Relaxed structures from a DFT study of an O vacancy holding one H in amorphous In-Ga-Sn oxide (In:Ga:Sn = 4:1:1)

They can include metastable forms and reference structures, such as a clean host or a free molecule. Learned potentials proposed many of the starting structures, and made any amorphous part.

A periodic cell (Ga10HIn40O94Sn10, charge +1), relaxed in r2SCAN:
155
Lattice="12.6708 0 0 0 12.6708 0 0 0 12.6708" pbc="T T T"
O 10.55 10.482 0.032
In 0.481 7.583 0.134
In 1.746 10.511 0.126
O 2.946 1.614 0.179
In 12.581 4.235 0.176
O 7.919 6.056 0.15
O 7.735 1.372 0.326
Ga 3.439 3.388 0.299
In 9.882 7.031 0.26
O 5.272 6.311 0.36
In 9.519 2.6 0.523
Sn 6.478 4.626 0.725
O 7.486 10.766 0.659
O 4.91 12.424 0.715
In 5.264 10.339 0.944
Ga 1.27 1.336 1.03
O 1.975 4.026 1.185
O 1.237 12.19 1.255
O 4.938 3.389 1.414
O 2.879 7.141 1.395
In 8.609 12.476 1.448
O 10.361 0.935 1.472
O 11.167 3.526 1.523
O 0.127 5.986 1.5
O 0.465 9.274 1.519
O 8.1 3.753 1.574
O 6.401 8.35 1.567
O 3.29 10.019 1.63
O 10.032 8.094 1.984
In 11.152 10.07 2.048
Sn 1.999 5.622 2.449
In 5.01 6.969 2.431
In 5.478 0.553 2.483
In 7.735 9.698 2.619
O 0.812 1.654 2.806
O 9.356 10.985 2.752
O 6.337 5.191 2.867
In 2.128 8.782 2.862
O 5.932 10.892 2.902
O 7.432 0.566 3.016
In 11.488 4.824 3.054
Ga 8.081 4.618 3.197
In 11.254 1.189 3.304
O 3.849 5.318 3.304
Ga 4.821 3.744 3.37
In 1.483 12.229 3.394
O 9.532 5.632 3.487
O 12.033 11.868 3.546
O 3.677 12.668 3.491
O 0.858 4.637 3.776
O 1.776 7.047 3.92
O 4.283 8.353 3.852
O 5.621 2.177 3.971
Sn 10.044 7.617 4.007
O 11.175 9.282 4.037
O 11.765 6.586 4.147
O 8.106 8.327 4.09
In 4.378 10.585 4.196
Ga 7.693 1.651 4.436
O 11.583 3.022 4.425
O 2.132 10.362 4.353
O 8.214 3.436 4.566
O 9.584 1.099 4.651
In 1.179 2.811 4.681
O 3.375 3.118 4.854
In 11.011 10.918 5.235
O 1.631 0.769 5.253
In 3.888 1.054 5.326
Sn 0.572 6.165 5.379
In 10.015 3.676 5.715
In 4.651 7.703 5.783
O 5.937 9.451 5.834
O 4.51 11.773 5.936
O 9.694 7.535 6.008
H 5.722 4.26 6.137
O 7.539 1.16 6.237
In 7.809 8.482 6.151
O 11.553 0.077 6.307
O 1.553 4.556 6.277
In 1.502 9.864 6.369
O 11.619 5.082 6.473
O 1.077 7.671 6.538
O 9.252 11.22 6.489
Sn 9.542 0.587 6.611
In 3.645 4.331 6.622
O 6.49 6.846 6.625
O 12.164 9.979 6.669
Ga 0.586 0.422 6.823
O 3.41 9.126 6.83
O 8.722 4.843 6.931
Ga 6.927 5.051 6.964
O 3.862 6.382 7.197
O 4.405 1.683 7.277
O 10.269 2.347 7.292
Sn 4.962 10.412 7.358
O 1.053 2.088 7.478
In 10.151 6.261 7.562
O 1.531 11.737 7.63
In 6.295 0.851 7.854
In 0.206 4.005 7.915
O 8.535 8.972 8.039
O 6.623 11.458 8.09
In 2.225 7.465 8.26
Sn 8.686 10.948 8.515
O 9.012 0.298 8.61
In 11.911 9.294 8.574
In 2.857 1.894 8.732
O 3.582 3.966 8.705
O 6.296 4.985 8.713
O 11.531 7.318 8.683
O 5.495 8.925 8.722
O 1.152 5.732 8.833
In 5.367 6.852 8.923
O 1.374 9.325 8.853
O 3.969 11.178 8.954
In 10.273 2.278 9.346
O 11.285 4.185 9.252
O 6.91 2.085 9.361
O 10.499 10.507 9.433
O 9.259 6.252 9.615
Sn 2.018 11.174 9.596
O 1.304 3.162 9.896
In 8.276 8.096 9.898
O 1.944 0.521 10.046
In 5.429 3.512 9.953
O 3.468 6.747 10.019
O 11.676 0.924 10.093
Sn 2.337 4.907 10.207
In 11.625 6.031 10.327
O 7.801 10.21 10.279
In 5.608 10.393 10.267
O 4.24 1.843 10.367
O 6.616 7.067 10.607
Ga 0.584 1.633 10.66
O 5.895 12.35 10.877
In 7.641 0.951 10.992
O 9.196 2.769 11.036
In 8.535 4.846 10.959
O 0.503 11.029 10.994
In 11.188 11.721 11.067
O 3.228 11.24 11.412
O 9.154 12.221 11.429
O 6.708 3.951 11.548
O 3.79 4.373 11.471
O 0.84 5.57 11.5
Sn 4.125 0.35 11.655
O 11.454 7.683 11.675
O 1.979 8.596 11.814
O 5.26 9.036 11.915
O 10.497 5.137 12.011
In 3.712 7.525 12.034
O 8.519 8.454 12.021
Ga 8.749 10.397 12.002
O 0.244 2.147 12.395
Ga 6.759 7.613 12.458

A periodic cell (Ga10HIn40O94Sn10, charge +1), relaxed in HSE06:
155
Lattice="12.6708 0 0 0 12.6708 0 0 0 12.6708" pbc="T T T"
O 10.554 10.472 0.019
O 7.918 6.112 0.12
In 1.751 10.516 0.147
O 2.999 1.613 0.23
In 0.019 4.22 0.21
In 9.881 7.055 0.206
In 0.472 7.59 0.173
O 7.785 1.386 0.277
Ga 3.47 3.393 0.265
O 5.284 6.347 0.354
In 9.544 2.618 0.488
Sn 6.526 4.689 0.634
O 7.473 10.781 0.651
O 4.943 12.439 0.742
In 5.256 10.357 0.955
Ga 1.319 1.32 1.06
O 2.037 4.03 1.203
O 5.013 3.467 1.3
O 1.267 12.181 1.296
O 2.933 7.12 1.444
In 8.584 12.507 1.437
O 10.323 0.991 1.518
O 11.174 3.613 1.452
O 8.127 3.8 1.494
O 0.2 5.981 1.514
O 0.466 9.274 1.545
O 6.394 8.376 1.57
O 3.294 10 1.633
O 10.104 8.028 1.966
In 11.119 10.03 2.032
In 5.013 6.984 2.425
In 5.412 0.543 2.545
Sn 2.037 5.603 2.489
In 7.702 9.738 2.632
O 9.336 10.988 2.681
O 0.808 1.647 2.821
O 6.386 5.2 2.828
In 2.139 8.765 2.863
O 5.905 10.893 2.925
O 7.385 0.588 2.998
Ga 8.127 4.584 3.148
In 11.511 4.824 3.051
Ga 4.986 3.815 3.21
In 11.269 1.166 3.314
O 3.885 5.273 3.331
In 1.466 12.203 3.425
O 9.553 5.603 3.516
O 12.029 11.869 3.585
O 3.647 12.635 3.551
O 0.863 4.622 3.788
O 5.483 2.218 3.897
O 1.794 7.034 3.936
O 4.296 8.334 3.87
Sn 10.037 7.606 3.994
O 11.099 9.304 4.029
O 11.771 6.596 4.135
O 8.12 8.35 4.064
In 4.366 10.566 4.225
Ga 7.805 1.572 4.433
O 11.559 3.014 4.415
O 2.129 10.329 4.357
O 8.278 3.362 4.482
O 9.622 0.979 4.663
In 1.149 2.79 4.706
O 3.23 3.032 5.09
O 1.569 0.717 5.27
In 11.017 10.922 5.254
In 3.811 1.029 5.392
Sn 0.555 6.199 5.381
In 10.01 3.698 5.722
In 4.647 7.709 5.801
O 5.929 9.452 5.846
O 9.671 7.52 5.987
O 4.476 11.742 5.957
H 5.702 4.239 6.118
In 7.794 8.466 6.125
O 7.562 1.139 6.226
O 1.504 4.661 6.314
O 11.542 0.05 6.398
In 1.516 9.875 6.378
O 11.574 5.087 6.472
O 1.064 7.689 6.55
O 9.259 11.212 6.495
Sn 9.556 0.567 6.644
In 3.58 4.375 6.636
O 6.474 6.84 6.551
O 12.18 9.964 6.649
O 3.405 9.124 6.843
Ga 0.578 0.421 6.865
O 8.679 4.847 6.888
Ga 6.885 5.061 6.945
O 3.848 6.403 7.219
O 4.409 1.559 7.348
O 10.222 2.351 7.294
Sn 4.956 10.4 7.374
O 1.042 2.111 7.475
In 10.111 6.262 7.552
O 1.521 11.722 7.655
In 6.318 0.827 7.842
In 0.201 4.037 7.908
O 8.505 8.967 8.015
O 6.615 11.445 8.087
In 2.204 7.474 8.268
In 11.909 9.268 8.538
Sn 8.686 10.926 8.5
O 8.998 0.268 8.613
In 2.863 1.899 8.747
O 3.568 3.956 8.7
O 6.238 5.003 8.687
O 11.488 7.309 8.687
O 5.504 8.914 8.716
O 1.138 5.751 8.867
O 1.356 9.322 8.884
In 5.326 6.854 8.956
O 3.958 11.114 8.988
O 11.296 4.196 9.244
In 10.32 2.291 9.342
O 6.894 2.053 9.362
O 10.513 10.494 9.396
O 9.172 6.263 9.536
Sn 2.014 11.177 9.615
O 1.306 3.165 9.906
In 5.439 3.496 9.929
In 8.233 8.102 9.872
O 1.928 0.526 10.01
O 3.443 6.76 10.038
O 11.675 0.933 10.131
Sn 2.337 4.904 10.203
In 11.67 6.035 10.325
O 7.805 10.213 10.261
In 5.621 10.387 10.263
O 4.228 1.862 10.421
O 6.574 7.126 10.611
Ga 0.596 1.631 10.671
In 8.583 4.847 10.905
O 5.901 12.339 10.89
In 7.668 0.926 10.964
O 9.225 2.775 11.006
O 0.516 11.05 11.017
In 11.191 11.688 11.038
O 3.791 4.389 11.448
O 3.204 11.292 11.439
O 9.17 12.204 11.41
O 6.742 4.017 11.469
O 0.846 5.544 11.505
Sn 4.162 0.354 11.684
O 11.495 7.68 11.673
O 10.454 5.198 11.934
O 1.983 8.587 11.879
O 5.241 9.072 11.924
O 8.519 8.475 11.994
Ga 8.745 10.406 12.003
In 3.717 7.539 12.05
O 0.312 2.14 12.417
Ga 6.757 7.66 12.454

A periodic cell (Ga10In40O95Sn10), relaxed in r2SCAN:
155
Lattice="12.6708 0 0 0 12.6708 0 0 0 12.6708" pbc="T T T"
O 7.953 6 0.136
In 1.77 10.488 0.147
O 10.564 10.47 0.051
O 2.908 1.584 0.157
In 12.562 4.202 0.201
In 0.548 7.539 0.212
Ga 3.466 3.347 0.311
In 9.903 7.03 0.268
O 7.729 1.298 0.371
O 5.264 6.234 0.377
In 9.538 2.485 0.56
Sn 6.476 4.541 0.728
O 7.529 10.731 0.674
O 4.93 12.474 0.735
Ga 1.252 1.322 1.042
In 5.323 10.395 0.99
O 5.066 3.112 1.22
O 1.992 3.974 1.195
O 1.253 12.172 1.267
O 2.815 7.105 1.388
O 10.297 0.828 1.549
O 8.145 3.714 1.55
O 6.497 8.208 1.547
O 11.164 3.459 1.559
O 0.125 5.917 1.553
O 0.5 9.248 1.57
O 3.334 9.996 1.613
In 8.486 12.425 1.633
O 9.935 8.08 2.023
In 11.182 10.073 2.07
In 5.339 1.104 2.258
Sn 2.021 5.557 2.481
In 5.083 6.912 2.454
In 7.832 9.501 2.574
O 0.796 1.634 2.823
O 6.391 5.149 2.85
O 9.35 10.914 2.83
In 2.229 8.752 2.892
O 6.053 10.633 2.92
O 7.181 0.558 3.024
In 11.523 4.767 3.089
Ga 8.121 4.56 3.18
O 3.897 5.241 3.189
In 11.259 1.144 3.339
O 3.752 0.083 3.439
In 1.543 12.225 3.39
O 12.063 11.821 3.526
O 9.57 5.547 3.596
O 0.875 4.598 3.834
O 4.325 8.285 3.862
Ga 4.945 3.977 4.038
O 1.816 7.009 3.953
O 11.179 9.244 4.045
O 5.602 2.253 4.079
O 11.792 6.572 4.138
Sn 10.056 7.573 4.064
O 8.097 8.202 4.149
In 4.497 10.677 4.179
O 2.229 10.378 4.335
Ga 7.623 1.589 4.444
O 11.568 2.971 4.47
O 8.249 3.344 4.522
O 9.509 0.926 4.583
In 1.171 2.774 4.753
O 3.296 3.127 5.002
In 10.968 10.924 5.188
O 1.647 0.719 5.254
In 3.936 1.09 5.319
Sn 0.575 6.204 5.409
In 9.987 3.728 5.708
O 5.466 4.694 5.702
In 4.684 7.733 5.824
O 5.957 9.505 5.854
O 4.543 11.821 5.943
O 9.755 7.592 6.076
O 11.538 0.118 6.243
In 7.847 8.565 6.186
O 7.519 1.145 6.253
In 1.535 9.91 6.343
O 1.534 4.667 6.368
O 11.579 5.096 6.49
O 9.255 11.196 6.513
Sn 9.52 0.579 6.582
O 1.027 7.726 6.582
O 12.194 10.064 6.615
In 3.616 4.442 6.727
Ga 0.568 0.419 6.807
O 8.648 4.905 6.849
O 6.51 7.006 6.821
O 3.42 9.192 6.813
Ga 6.86 5.164 6.865
O 4.416 1.671 7.314
O 10.204 2.363 7.263
O 3.801 6.514 7.298
O 1.033 2.125 7.405
Sn 4.964 10.449 7.376
In 10.104 6.242 7.608
O 1.52 11.765 7.646
In 6.287 0.855 7.889
In 0.177 4.028 7.94
O 8.566 8.992 8.081
O 6.642 11.469 8.12
In 2.178 7.497 8.323
In 11.886 9.289 8.468
O 9.046 0.312 8.594
O 6.126 4.927 8.562
Sn 8.701 10.966 8.568
In 2.84 1.892 8.714
O 11.46 7.342 8.729
O 3.512 3.964 8.753
O 5.444 8.96 8.762
O 1.075 5.775 8.932
In 5.342 6.865 8.918
O 1.343 9.357 8.866
O 3.963 11.232 8.96
O 11.226 4.193 9.248
In 10.249 2.238 9.325
O 6.942 2.071 9.398
O 10.54 10.517 9.416
O 9.21 6.211 9.629
Sn 2.013 11.191 9.607
O 1.247 3.172 9.892
In 8.259 8.073 9.904
O 1.932 0.54 10.038
In 5.433 3.504 9.953
O 11.68 0.91 10.066
O 3.449 6.737 10.075
Sn 2.326 4.906 10.249
O 4.25 1.817 10.343
In 11.696 6.044 10.346
O 7.795 10.19 10.303
In 5.59 10.379 10.306
O 6.581 7.059 10.602
Ga 0.567 1.632 10.666
O 5.906 12.33 10.902
In 7.647 0.923 11.029
In 8.623 4.787 11.019
O 0.533 11.067 11.04
O 9.246 2.706 11.083
In 11.213 11.701 11.07
O 9.174 12.185 11.343
O 3.24 11.234 11.413
O 6.745 3.952 11.512
O 3.791 4.328 11.476
O 0.864 5.548 11.57
Sn 4.131 0.344 11.654
O 11.516 7.66 11.746
O 1.987 8.589 11.824
O 10.567 5.127 12.021
O 8.544 8.426 12.012
O 5.279 9.041 11.977
Ga 8.769 10.397 12.007
In 3.733 7.533 12.074
O 0.203 2.113 12.408
Ga 6.78 7.541 12.454

A periodic cell (Ga10In40O95Sn10), relaxed in HSE06:
155
Lattice="12.6708 0 0 0 12.6708 0 0 0 12.6708" pbc="T T T"
O 10.561 10.466 0.035
O 7.947 6.01 0.128
O 2.923 1.579 0.173
In 12.623 4.211 0.212
In 9.893 7.027 0.244
In 0.51 7.564 0.213
In 1.761 10.497 0.151
O 7.774 1.309 0.323
Ga 3.481 3.342 0.308
O 5.276 6.237 0.379
In 9.546 2.519 0.54
Sn 6.479 4.549 0.723
O 7.503 10.746 0.66
O 4.942 12.496 0.747
Ga 1.265 1.305 1.039
In 5.302 10.416 0.984
O 5.082 3.116 1.21
O 2.025 4.005 1.195
O 1.249 12.165 1.288
O 2.897 7.113 1.429
O 11.168 3.535 1.508
O 8.146 3.73 1.529
O 0.177 5.941 1.543
O 10.279 0.891 1.579
O 6.487 8.22 1.554
O 0.49 9.253 1.575
O 3.322 10.015 1.617
In 8.49 12.451 1.592
O 10.021 8.03 2.007
In 11.142 10.021 2.051
In 5.329 1.102 2.288
Sn 2.044 5.575 2.484
In 5.077 6.911 2.456
In 7.775 9.553 2.591
O 9.33 10.913 2.744
O 0.804 1.634 2.813
O 6.397 5.148 2.846
In 2.235 8.757 2.88
O 6.007 10.655 2.92
O 7.2 0.591 2.995
In 11.523 4.78 3.081
Ga 8.126 4.555 3.168
O 3.902 5.24 3.224
In 11.246 1.131 3.361
In 1.528 12.228 3.405
O 3.737 0.089 3.463
O 9.57 5.556 3.567
O 12.064 11.846 3.582
O 0.877 4.608 3.815
O 1.799 7.022 3.934
O 4.333 8.276 3.88
O 11.117 9.27 4.045
O 5.59 2.246 4.084
Ga 4.942 3.968 4.064
Sn 10.049 7.571 4.05
O 8.12 8.249 4.131
O 11.782 6.567 4.154
In 4.466 10.679 4.186
O 2.217 10.376 4.334
Ga 7.654 1.573 4.444
O 11.564 2.974 4.446
O 8.287 3.325 4.495
O 9.525 0.908 4.618
In 1.184 2.775 4.69
O 3.289 3.117 5.028
In 11.005 10.921 5.231
O 1.631 0.742 5.259
In 3.922 1.082 5.34
Sn 0.581 6.211 5.394
In 9.993 3.705 5.719
O 5.46 4.65 5.74
In 4.687 7.75 5.838
O 5.966 9.5 5.874
O 4.529 11.802 5.944
O 9.722 7.549 6.054
In 7.839 8.535 6.177
O 11.54 0.096 6.317
O 7.528 1.129 6.25
O 1.532 4.687 6.349
In 1.545 9.904 6.348
O 11.573 5.077 6.489
O 9.272 11.191 6.519
Sn 9.523 0.562 6.607
O 1.056 7.711 6.572
O 12.21 10.005 6.62
In 3.597 4.464 6.731
Ga 0.579 0.434 6.826
O 8.642 4.885 6.842
O 6.501 6.989 6.794
O 3.426 9.202 6.807
Ga 6.854 5.156 6.887
O 4.411 1.612 7.333
O 10.176 2.35 7.279
O 3.808 6.527 7.308
O 1.039 2.127 7.445
Sn 4.965 10.446 7.382
In 10.101 6.226 7.594
O 1.508 11.744 7.642
In 6.298 0.845 7.877
In 0.198 4.041 7.928
O 8.545 8.984 8.07
O 6.632 11.466 8.118
In 2.178 7.492 8.322
In 11.9 9.263 8.48
O 9.029 0.281 8.598
O 6.122 4.94 8.588
Sn 8.7 10.945 8.555
In 2.85 1.9 8.728
O 3.52 3.959 8.745
O 11.454 7.319 8.723
O 5.443 8.953 8.757
O 1.108 5.766 8.919
In 5.329 6.866 8.938
O 1.347 9.343 8.883
O 3.953 11.188 8.976
O 11.259 4.193 9.237
In 10.28 2.262 9.334
O 6.914 2.041 9.407
O 10.546 10.499 9.39
O 9.166 6.209 9.592
Sn 2.009 11.196 9.605
O 1.265 3.177 9.903
In 8.248 8.071 9.897
O 1.91 0.541 10.002
In 5.437 3.492 9.961
O 11.667 0.923 10.105
O 3.445 6.739 10.094
Sn 2.332 4.903 10.248
In 11.691 6.033 10.344
O 7.801 10.183 10.288
In 5.603 10.364 10.3
O 4.245 1.814 10.366
O 6.563 7.105 10.609
Ga 0.572 1.639 10.663
O 5.902 12.308 10.918
In 7.659 0.894 11.005
In 8.614 4.802 11.007
O 0.529 11.066 11.028
In 11.205 11.679 11.043
O 9.25 2.733 11.06
O 9.177 12.166 11.333
O 3.205 11.276 11.425
O 6.741 3.985 11.503
O 3.784 4.319 11.467
O 0.853 5.539 11.546
Sn 4.146 0.343 11.667
O 11.511 7.655 11.73
O 1.985 8.58 11.878
O 10.539 5.157 11.983
O 8.538 8.427 12.004
O 5.25 9.067 11.984
Ga 8.759 10.391 12.01
In 3.736 7.541 12.088
O 0.242 2.126 12.41
Ga 6.781 7.545 12.467

A periodic cell (Ga10HIn40O94Sn10, net moment 1 μB), relaxed in r2SCAN:
155
Lattice="12.6708 0 0 0 12.6708 0 0 0 12.6708" pbc="T T T"
O 10.54 10.459 0.03
In 1.748 10.492 0.085
O 2.956 1.559 0.202
In 0.009 4.157 0.241
O 7.885 6.071 0.193
In 9.913 7.091 0.248
In 0.594 7.562 0.23
O 7.744 1.339 0.28
Ga 3.444 3.333 0.361
In 9.501 2.567 0.508
O 5.225 6.359 0.497
O 7.53 10.707 0.665
O 4.962 12.393 0.732
Sn 6.43 4.633 0.77
Ga 1.275 1.261 1.018
In 5.303 10.304 1.004
O 1.975 3.958 1.244
O 2.584 7.147 1.276
O 1.22 12.131 1.257
O 10.38 0.914 1.441
O 4.955 3.285 1.446
O 11.112 3.586 1.438
In 8.624 12.442 1.395
O 8.11 3.744 1.523
O 0.09 5.912 1.543
O 3.293 9.991 1.526
O 6.481 8.344 1.623
O 0.471 9.287 1.55
O 9.96 8.139 1.997
In 11.171 10.07 2.051
In 5.525 0.53 2.502
Sn 2.012 5.613 2.46
In 5.242 6.97 2.695
In 7.811 9.688 2.653
O 0.787 1.607 2.775
O 6.39 5.126 2.843
O 9.392 11.019 2.778
In 2.167 8.791 2.853
O 5.986 10.902 2.937
O 7.497 0.6 2.977
In 11.503 4.834 3.034
O 3.886 5.307 3.12
Ga 8.133 4.59 3.157
In 11.235 1.134 3.292
Ga 4.732 3.662 3.39
O 9.559 5.649 3.418
In 1.469 12.202 3.395
O 12.019 11.841 3.545
O 3.689 12.632 3.47
O 4.182 8.513 3.749
O 0.876 4.636 3.802
O 5.67 2.136 4.028
O 1.855 7.035 3.962
Sn 10.068 7.596 4.037
O 11.176 9.269 4.041
O 11.803 6.588 4.158
O 8.139 8.334 4.162
In 4.374 10.608 4.202
O 11.614 2.991 4.338
O 2.078 10.373 4.348
Ga 7.676 1.66 4.438
O 8.271 3.418 4.514
In 1.203 2.776 4.612
O 3.335 3.025 4.613
O 9.607 1.147 4.696
H 5.635 6.56 4.73
O 1.628 0.751 5.243
In 10.97 10.905 5.231
In 3.904 1.055 5.298
Sn 0.641 6.132 5.372
In 10.063 3.536 5.651
In 4.62 7.674 5.712
O 5.946 9.357 5.9
O 4.57 11.781 5.928
O 9.734 7.452 6.041
O 7.553 1.168 6.244
In 7.838 8.417 6.226
O 11.541 0.048 6.295
O 1.678 4.568 6.317
In 1.446 9.829 6.348
O 11.751 5 6.393
O 9.235 11.234 6.499
Sn 9.536 0.573 6.646
O 0.987 7.634 6.613
In 3.787 4.396 6.693
O 12.103 9.93 6.659
Ga 0.571 0.409 6.8
O 3.382 9.151 6.751
O 8.913 4.741 6.899
O 4.397 1.697 7.254
O 10.343 2.304 7.308
O 3.846 6.503 7.301
O 6.758 6.926 7.257
Sn 4.944 10.39 7.36
O 1.031 2.065 7.476
In 10.361 6.137 7.525
O 1.484 11.702 7.595
In 6.284 0.857 7.844
Ga 7.525 5.354 7.825
In 0.29 4.01 7.912
O 8.625 9.029 8.05
O 6.6 11.459 8.086
In 2.208 7.493 8.31
Sn 8.658 10.975 8.546
O 8.942 0.318 8.634
O 5.987 4.811 8.612
In 11.834 9.289 8.567
In 2.837 1.874 8.69
O 3.45 3.945 8.771
O 5.389 8.965 8.806
In 5.281 6.854 8.936
O 11.156 7.404 8.925
O 1.309 9.328 8.853
O 3.927 11.232 8.909
O 1.04 5.815 8.952
O 11.24 4.362 9.123
In 10.303 2.417 9.343
O 8.698 6 9.261
O 6.871 2.087 9.378
O 10.507 10.592 9.425
Sn 1.99 11.186 9.565
In 8.14 8.053 9.789
O 1.169 3.21 9.909
O 1.867 0.531 9.965
In 5.357 3.453 10.04
O 11.603 0.98 10.118
O 3.424 6.713 10.101
Sn 2.327 4.896 10.251
O 7.754 10.195 10.274
In 5.548 10.416 10.297
O 4.179 1.782 10.358
In 11.809 6.061 10.383
Ga 0.549 1.626 10.637
O 6.531 7.025 10.634
In 7.681 0.934 10.937
O 5.912 12.355 10.881
O 9.192 2.802 11.025
In 8.488 4.876 11.041
O 0.499 11.082 10.995
In 11.181 11.74 11.082
O 3.233 11.26 11.371
O 9.144 12.185 11.437
O 3.77 4.304 11.525
O 6.66 3.964 11.588
O 0.891 5.522 11.598
Sn 4.162 0.331 11.691
O 1.985 8.626 11.737
O 11.581 7.687 11.764
O 10.405 5.279 11.852
O 8.537 8.393 11.904
O 5.296 9.032 11.961
Ga 8.748 10.342 11.963
In 3.709 7.556 12.102
O 0.26 2.092 12.397
Ga 6.738 7.599 12.483

A periodic cell (Ga10HIn40O94Sn10, net moment 1 μB), relaxed in HSE06:
155
Lattice="12.6708 0 0 0 12.6708 0 0 0 12.6708" pbc="T T T"
O 10.546 10.453 0.005
In 1.742 10.477 0.075
O 7.777 1.357 0.233
O 2.995 1.543 0.241
O 7.865 6.099 0.189
In 9.896 7.097 0.21
In 0.101 4.122 0.284
In 0.591 7.547 0.259
Ga 3.468 3.32 0.373
In 9.492 2.615 0.476
O 5.217 6.393 0.503
O 7.516 10.734 0.661
Sn 6.437 4.675 0.785
O 4.977 12.394 0.757
Ga 1.305 1.215 1.011
In 5.298 10.306 1.005
O 2.02 3.949 1.288
O 2.591 7.131 1.29
O 1.237 12.096 1.274
O 11.103 3.677 1.362
In 8.607 12.481 1.38
O 10.338 0.982 1.463
O 4.972 3.329 1.456
O 8.108 3.763 1.518
O 3.296 9.948 1.492
O 0.145 5.894 1.56
O 6.47 8.383 1.627
O 0.466 9.277 1.558
O 10.037 8.071 1.983
In 11.139 10.018 2.025
Sn 2.04 5.61 2.49
In 5.503 0.474 2.561
O 0.754 1.576 2.743
In 5.25 6.985 2.699
In 7.775 9.734 2.677
O 9.38 11.018 2.697
O 6.448 5.227 2.808
In 2.177 8.782 2.842
O 7.48 0.598 2.978
In 11.512 4.854 3.019
O 5.952 10.898 2.958
O 3.909 5.294 3.149
Ga 8.142 4.603 3.154
In 11.197 1.118 3.3
Ga 4.655 3.601 3.386
In 1.436 12.178 3.407
O 9.581 5.632 3.46
O 3.664 12.592 3.499
O 12 11.861 3.589
O 0.876 4.636 3.818
O 4.187 8.509 3.758
O 5.647 2.122 4.03
O 1.855 7.033 3.958
Sn 10.073 7.592 4.03
O 11.112 9.298 4.032
O 8.159 8.359 4.147
O 11.813 6.597 4.169
In 4.349 10.589 4.235
O 11.586 2.998 4.3
O 2.059 10.353 4.338
Ga 7.668 1.661 4.439
In 1.171 2.737 4.521
O 3.262 2.92 4.499
O 8.269 3.413 4.501
O 9.602 1.147 4.719
H 5.593 6.525 4.76
O 1.584 0.743 5.237
In 3.851 1.034 5.316
In 10.994 10.903 5.265
Sn 0.651 6.135 5.373
In 10.055 3.529 5.648
In 4.642 7.682 5.733
O 5.964 9.354 5.912
O 4.571 11.771 5.934
O 9.725 7.444 6.026
O 7.544 1.155 6.239
In 7.839 8.396 6.214
O 1.713 4.624 6.334
O 11.528 0.038 6.357
O 11.771 5 6.394
In 1.467 9.819 6.352
O 9.243 11.234 6.495
O 1.031 7.628 6.61
O 12.13 9.895 6.649
Sn 9.524 0.569 6.659
In 3.794 4.476 6.739
O 3.41 9.183 6.706
Ga 0.566 0.417 6.819
O 8.927 4.753 6.896
O 6.736 6.916 7.226
O 4.373 1.634 7.265
O 10.287 2.308 7.318
O 3.855 6.559 7.354
Sn 4.955 10.386 7.365
O 1.041 2.075 7.48
In 10.376 6.144 7.503
O 1.474 11.689 7.591
In 6.273 0.845 7.824
Ga 7.532 5.375 7.812
In 0.329 4.029 7.899
O 8.603 9.023 8.04
O 6.59 11.458 8.085
In 2.192 7.482 8.34
Sn 8.659 10.96 8.528
O 8.923 0.285 8.626
In 11.856 9.277 8.558
In 2.844 1.893 8.702
O 6.03 4.829 8.67
O 3.482 3.952 8.793
O 5.411 8.963 8.803
O 11.225 7.378 8.891
O 1.324 9.326 8.858
O 3.924 11.185 8.924
O 1.072 5.804 8.971
In 5.289 6.859 8.963
O 11.29 4.356 9.114
O 8.697 6.04 9.234
In 10.334 2.462 9.349
O 6.832 2.047 9.38
O 10.518 10.576 9.389
Sn 1.992 11.197 9.559
In 8.132 8.073 9.791
O 1.847 0.534 9.917
O 1.204 3.204 9.9
O 11.59 1.007 10.146
In 5.362 3.437 10.053
O 3.43 6.709 10.135
Sn 2.338 4.892 10.269
O 7.768 10.202 10.261
In 5.567 10.412 10.286
O 4.17 1.774 10.39
In 11.799 6.045 10.391
Ga 0.555 1.629 10.623
O 6.543 7.046 10.638
In 7.697 0.916 10.909
O 5.916 12.335 10.905
O 9.172 2.84 10.986
In 8.423 4.914 11.003
O 0.499 11.089 10.977
In 11.177 11.723 11.044
O 3.2 11.3 11.38
O 9.156 12.178 11.416
O 3.757 4.286 11.536
O 6.634 4.001 11.601
O 0.874 5.478 11.595
Sn 4.187 0.321 11.714
O 10.312 5.34 11.769
O 11.605 7.657 11.776
O 1.97 8.609 11.763
O 8.529 8.415 11.902
O 5.287 9.049 11.954
Ga 8.742 10.358 11.972
In 3.704 7.577 12.122
O 0.323 2.08 12.394
Ga 6.731 7.623 12.491
